Relaxed structures: P-3m1 PtTe2(0001) on Fm-3m Cu(100)

7 cells of PtTe2(0001) on 15 of Cu(100), with [1-540] along [03-5]; the film is strained by +0.1% and −3.7% in the plane and +3.3% along its normal. The learned potential PET-MAD placed the film on the substrate, for up to three pairs of terminations. DFT then relaxed up to 6 Å on each side of the interface, with the rest of the substrate held and the rest of the film rigid, and the same atoms of each slab alone.

The interface (105 Cu, 21 Pt and 42 Te atoms), relaxed in r2SCAN+rVV10:
168
Lattice="2.5239 10.0957 0 -10.0957 -2.5239 0 0 0 40.32" pbc="T T F"
Cu -7.572 -0.001 6.836
Cu -5.048 -0.001 6.836
Cu -2.524 -0.001 6.836
Cu -7.572 2.523 6.836
Cu -5.048 2.523 6.836
Cu -2.524 2.523 6.836
Cu 0 2.523 6.836
Cu -7.572 5.047 6.836
Cu -5.048 5.047 6.836
Cu -2.524 5.047 6.836
Cu 0 5.047 6.836
Cu -5.048 7.57 6.836
Cu -2.524 7.57 6.836
Cu 0 7.571 6.836
Cu 2.524 10.094 6.836
Cu -8.834 -1.263 8.554
Cu -6.311 -1.263 8.554
Cu -8.834 1.261 8.554
Cu -6.31 1.261 8.554
Cu -3.787 1.261 8.554
Cu -1.263 1.261 8.554
Cu -6.311 3.784 8.554
Cu -3.787 3.784 8.554
Cu -1.263 3.784 8.554
Cu -6.311 6.308 8.554
Cu -3.787 6.308 8.554
Cu -1.263 6.308 8.554
Cu 1.261 6.308 8.554
Cu -1.263 8.832 8.554
Cu 1.261 8.832 8.554
Cu -7.571 0.001 10.332
Cu -5.047 0.001 10.332
Cu -2.523 0.001 10.332
Cu 0.001 0.001 10.332
Cu -7.571 2.525 10.332
Cu -5.047 2.525 10.332
Cu -2.523 2.525 10.332
Cu 0.001 2.525 10.332
Cu -7.571 5.049 10.332
Cu -5.047 5.049 10.332
Cu -2.523 5.049 10.332
Cu 0.001 5.049 10.332
Cu -5.047 7.573 10.332
Cu -2.523 7.573 10.332
Cu 0.001 7.573 10.332
Cu -8.834 -1.262 12.086
Cu -6.31 -1.262 12.086
Cu -8.834 1.262 12.086
Cu -6.31 1.262 12.086
Cu -3.786 1.262 12.086
Cu -1.262 1.262 12.086
Cu -6.31 3.786 12.086
Cu -3.786 3.786 12.086
Cu -1.262 3.786 12.086
Cu -6.31 6.31 12.086
Cu -3.786 6.31 12.086
Cu -1.262 6.31 12.086
Cu 1.262 6.31 12.086
Cu -1.262 8.834 12.086
Cu 1.262 8.834 12.086
Cu -7.571 -0.002 13.874
Cu -5.047 0.004 13.872
Cu -2.521 -0.005 13.877
Cu -7.576 2.528 13.881
Cu -5.05 2.524 13.869
Cu -2.522 2.522 13.876
Cu -0.005 2.526 13.884
Cu -7.57 5.047 13.876
Cu -5.045 5.049 13.88
Cu -2.529 5.046 13.872
Cu -0.002 5.042 13.878
Cu -5.045 7.576 13.871
Cu -2.515 7.566 13.873
Cu -0.005 7.568 13.881
Cu 2.523 10.094 13.878
Cu -8.827 -1.262 15.66
Cu -6.285 -1.263 15.662
Cu -8.834 1.262 15.669
Cu -6.308 1.266 15.664
Cu -3.783 1.259 15.66
Cu -1.272 1.256 15.678
Cu -6.304 3.792 15.669
Cu -3.789 3.769 15.673
Cu -1.286 3.787 15.683
Cu -6.295 6.319 15.666
Cu -3.78 6.323 15.669
Cu -1.272 6.278 15.678
Cu 1.255 6.316 15.675
Cu -1.269 8.834 15.677
Cu 1.259 8.822 15.669
Cu -10.08 -2.519 17.407
Cu -7.569 0.024 17.424
Cu -7.585 2.541 17.402
Cu 0.011 2.5 17.407
Cu -5.071 5.056 17.404
Cu 0.012 7.554 17.415
Cu -5.061 0.003 17.452
Cu -2.511 -0.036 17.45
Cu -5.059 2.517 17.46
Cu -2.518 2.515 17.477
Cu -2.562 5.031 17.476
Cu -0.001 5.024 17.463
Cu -7.558 5.067 17.463
Cu -5.026 7.602 17.452
Cu -2.512 7.551 17.462
Te -3.765 1.126 19.568
Te -7.033 -1.068 19.745
Te -0.535 3.263 19.783
Te -4.199 5.065 19.793
Te -0.945 7.226 19.764
Te 2.342 9.379 19.832
Te -7.432 2.895 19.868
Pt -4.74 -0.957 21.205
Pt -1.504 1.185 21.249
Pt -5.112 2.988 21.227
Pt -1.876 5.15 21.236
Pt -8.361 0.814 21.281
Pt -5.467 6.965 21.273
Pt 1.36 7.315 21.286
Te -9.307 -1.248 22.643
Te -6.036 0.914 22.598
Te -2.832 3.072 22.59
Te 0.401 5.245 22.642
Te -3.169 7.055 22.617
Te 0.037 9.226 22.603
Te -6.419 4.893 22.653
Te -6.996 -1.157 25.211
Te -3.751 1.007 25.211
Te -7.357 2.809 25.211
Te -0.506 3.17 25.211
Te -4.112 4.973 25.211
Te -7.717 6.776 25.211
Te -0.867 7.136 25.211
Pt -4.707 -1.057 26.617
Pt -8.313 0.746 26.617
Pt -1.462 1.106 26.617
Pt -5.068 2.909 26.617
Pt -1.823 5.072 26.617
Pt -5.428 6.875 26.617
Pt 1.423 7.236 26.617
Te -9.268 -1.319 28.023
Te -6.023 0.845 28.023
Te -2.778 3.008 28.023
Te -6.384 4.811 28.023
Te 0.467 5.171 28.023
Te -3.139 6.974 28.023
Te 0.107 9.138 28.023
Te -6.964 -1.285 30.744
Te -3.719 0.878 30.744
Te -7.325 2.681 30.744
Te -0.474 3.041 30.744
Te -4.08 4.844 30.744
Te -7.686 6.647 30.744
Te -0.835 7.007 30.744
Pt -8.279 0.609 32.142
Pt -1.428 0.969 32.142
Pt -5.034 2.772 32.142
Pt -1.789 4.935 32.142
Pt -5.394 6.738 32.142
Pt 1.457 7.099 32.142
Pt -2.149 8.902 32.142
Te -9.233 -1.466 33.565
Te -5.988 0.698 33.565
Te -2.742 2.861 33.565
Te -6.348 4.664 33.565
Te 0.503 5.025 33.565
Te -3.103 6.827 33.565
Te 0.142 8.991 33.565

The strained slab of P-3m1 PtTe2(0001) alone (21 Pt and 42 Te atoms), relaxed in r2SCAN+rVV10:
63
Lattice="2.5239 10.0957 0 -10.0957 -2.5239 0 0 0 28" pbc="T T F"
Te -7.056 -1.068 7.086
Te -3.811 1.095 7.086
Te -7.417 2.898 7.086
Te -0.566 3.258 7.086
Te -4.171 5.061 7.086
Te -0.927 7.225 7.086
Te 2.319 9.388 7.086
Pt -4.763 -0.98 8.511
Pt -8.369 0.823 8.511
Pt -1.519 1.183 8.511
Pt -5.124 2.986 8.511
Pt -1.879 5.15 8.511
Pt -5.485 6.952 8.511
Pt 1.366 7.313 8.511
Te -9.324 -1.246 9.883
Te -6.079 0.917 9.883
Te -2.834 3.08 9.883
Te -6.44 4.883 9.883
Te 0.411 5.244 9.883
Te -3.195 7.046 9.883
Te 0.05 9.21 9.883
Te -7.014 -1.203 12.598
Te -3.768 0.96 12.598
Te -7.374 2.763 12.598
Te -0.523 3.124 12.598
Te -4.129 4.926 12.598
Te -7.735 6.729 12.598
Te -0.884 7.09 12.598
Pt -4.725 -1.103 14.004
Pt -8.33 0.699 14.004
Pt -1.479 1.06 14.004
Pt -5.085 2.863 14.004
Pt -1.84 5.026 14.004
Pt -5.446 6.829 14.004
Pt 1.405 7.189 14.004
Te -9.286 -1.365 15.41
Te -6.041 0.798 15.41
Te -2.796 2.962 15.41
Te -6.401 4.765 15.41
Te 0.449 5.125 15.41
Te -3.156 6.928 15.41
Te 0.089 9.091 15.41
Te -6.982 -1.332 18.131
Te -3.737 0.832 18.131
Te -7.342 2.635 18.131
Te -0.492 2.995 18.131
Te -4.097 4.798 18.131
Te -7.703 6.601 18.131
Te -0.852 6.961 18.131
Pt -8.296 0.562 19.529
Pt -1.445 0.923 19.529
Pt -5.051 2.726 19.529
Pt -1.806 4.889 19.529
Pt -5.412 6.692 19.529
Pt 1.439 7.053 19.529
Pt -2.167 8.855 19.529
Te -9.25 -1.512 20.952
Te -6.005 0.651 20.952
Te -2.76 2.815 20.952
Te -6.366 4.618 20.952
Te 0.485 4.978 20.952
Te -3.121 6.781 20.952
Te 0.124 8.944 20.952
